Relaxed crystal structures

Sr2CoSbO6 (C2/m), relaxed in r2SCAN+U:
{"group": "C2/m", "cell": {"a": 9.543, "b": 5.647, "c": 5.687, "beta": 126.13}, "sites": [["Sr", "4i", 0.2498, 0, 0.7481], ["Co", "2a", 0, 0, 0], ["Sb", "2d", 0, 0.5, 0.5], ["O", "4i", 0.2435, 0, 0.1932], ["O", "8j", 0.0271, 0.2547, 0.2838]]}

Li2CoCrO4 (R-3m), relaxed in r2SCAN+U:
{"group": "R-3m", "cell": {"a": 2.851, "c": 28.385}, "sites": [["Co", "3a", 0, 0, 0], ["Cr", "3b", 0, 0, 0.5], ["Li", "6c", 0, 0, 0.2518], ["O", "6c", 0, 0, 0.1276], ["O", "6c", 0, 0, 0.3689]]}

SrCo2O3 (Cmc21), relaxed in r2SCAN+U:
{"group": "Cmc2_1", "cell": {"a": 10.623, "b": 6.04, "c": 5.337}, "sites": [["Sr", "4a", 0, 0.3001, 0.745], ["Co", "8b", 0.1746, 0.1708, 0.266], ["O", "8b", 0.1971, 0.129, 0.6319], ["O", "4a", 0, 0.2933, 0.2255]]}

Co3FeO4 (I222), relaxed in r2SCAN+U:
{"group": "I222", "cell": {"a": 4.43, "b": 4.717, "c": 9.182}, "sites": [["Co", "2a", 0, 0, 0], ["Co", "4j", 0, 0.5, 0.2455], ["Fe", "2c", 0, 0, 0.5], ["O", "8k", 0.248, 0.2567, 0.6262]]}

Ba2BiCoO6 (I4/mmm), relaxed in r2SCAN+U:
{"group": "I4/mmm", "cell": {"a": 5.92, "c": 8.066}, "sites": [["Ba", "4d", 0, 0.5, 0.25], ["Bi", "2a", 0, 0, 0], ["Co", "2b", 0, 0, 0.5], ["O", "4e", 0, 0, 0.2686], ["O", "8h", 0.249, 0.249, 0]]}

Ba2CoSbO6 (I4/mmm), relaxed in r2SCAN+U:
{"group": "I4/mmm", "cell": {"a": 5.831, "c": 7.86}, "sites": [["Ba", "4d", 0, 0.5, 0.25], ["Sb", "2a", 0, 0, 0], ["Co", "2b", 0, 0, 0.5], ["O", "4e", 0, 0, 0.2605], ["O", "8h", 0.2401, 0.2401, 0]]}

Ra2BiCoO6 (I4/mmm), relaxed in r2SCAN+U:
{"group": "I4/mmm", "cell": {"a": 6.038, "c": 8.142}, "sites": [["Ra", "4d", 0, 0.5, 0.25], ["Bi", "2a", 0, 0, 0], ["Co", "2b", 0, 0, 0.5], ["O", "4e", 0, 0, 0.2732], ["O", "8h", 0.2453, 0.2453, 0]]}

Ba2BiCoO6 (I4/mmm), relaxed in HSE06:
{"group": "I4/mmm", "cell": {"a": 5.909, "c": 8.012}, "sites": [["Ba", "4d", 0, 0.5, 0.25], ["Bi", "2a", 0, 0, 0], ["Co", "2b", 0, 0, 0.5], ["O", "4e", 0, 0, 0.2685], ["O", "8h", 0.2469, 0.2469, 0]]}
